Relaxed surfaces of Ba3Au2 (R-3)

Miller indices refer to the conventional cell with roughly a = 10.1 Å, c = 19.6 Å. A slab's termination, or an adsorbate's site, needn't be the most stable one. Unless it was free, the lattice is the bulk crystal's, which may come from another functional.

A (10-11) slab with H added as an adsorbate (Au6Ba9H), relaxed in RPBE with the first 8 atoms held:
16
Lattice="8.9593 0 0 -2.9441 8.4618 0 0 0 22.4371" pbc="T T F"
Ba 4.565 0.057 6.799
Au 6.938 2.462 6.876
Ba 4.409 4.748 7.426
Ba 0.057 0.087 8.286
Au 2.747 2.126 8.601
Ba 0.108 4.528 8.718
Au 2.901 7.035 9.598
Ba 6.015 2.093 9.969
Au 6.08 5.54 10.23
Au 0.329 2.096 11.026
Ba 0.033 8.107 11.453
Ba 3.031 4.117 11.64
Ba 4.939 7.93 12.534
Ba -1.456 4.388 13.036
Au 5.216 1.806 13.101
H -1.637 7.025 13.296

A (10-11) slab with H added as an adsorbate (Au6Ba9H), relaxed in RPBE with the first 8 atoms held:
16
Lattice="8.9593 0 0 -2.9441 8.4618 0 0 0 22.4371" pbc="T T F"
Ba 4.565 0.057 6.799
Au 6.938 2.462 6.876
Ba 4.409 4.748 7.426
Ba 0.057 0.087 8.286
Au 2.747 2.126 8.601
Ba 0.108 4.528 8.718
Au 2.901 7.035 9.598
Ba 6.015 2.093 9.969
Au 5.999 5.575 10.318
Au 0.299 1.894 11.012
Ba 0.12 7.944 11.274
H 0.51 5.26 11.384
Ba 2.897 4.095 11.589
Ba 4.705 7.904 12.521
Ba -1.307 4.193 12.919
Au 5.11 1.762 13.054

A (10-11) slab with NH2 added as an adsorbate (Au6Ba9H2N), relaxed in RPBE with the first 8 atoms held:
18
Lattice="8.9593 0 0 -2.9441 8.4618 0 0 0 22.4371" pbc="T T F"
Ba 4.565 0.057 6.799
Au 6.938 2.462 6.876
Ba 4.409 4.748 7.426
Ba 0.057 0.087 8.286
Au 2.747 2.126 8.601
Ba 0.108 4.528 8.718
Au 2.901 7.035 9.598
Ba 6.015 2.093 9.969
Au 6.147 5.573 10.276
Au 0.308 2.015 11.049
Ba 0.069 8.133 11.158
Ba 2.952 4.072 11.597
Ba 4.756 7.879 12.654
Au 5.058 1.739 13.062
Ba 7.34 4.312 13.215
N 6.209 6.425 14.422
H -2.063 7.04 14.885
H 5.614 6.117 15.207

A (10-11) slab with NH2 added as an adsorbate (Au6Ba9H2N), relaxed in RPBE with the first 8 atoms held:
18
Lattice="8.9593 0 0 -2.9441 8.4618 0 0 0 22.4371" pbc="T T F"
Ba 4.565 0.057 6.799
Au 6.938 2.462 6.876
Ba 4.409 4.748 7.426
Ba 0.057 0.087 8.286
Au 2.747 2.126 8.601
Ba 0.108 4.528 8.718
Au 2.901 7.035 9.598
Ba 6.015 2.093 9.969
Au 6.274 5.607 10.251
Au 0.286 2.032 11.077
Ba 0.048 8.127 11.155
Ba 2.986 4.143 11.842
Ba 4.708 7.712 12.497
Au 5.127 1.573 13.039
Ba 7.246 4.243 13.162
N 4.714 5.357 13.944
H 4.57 4.401 14.311
H 4.475 5.91 14.783
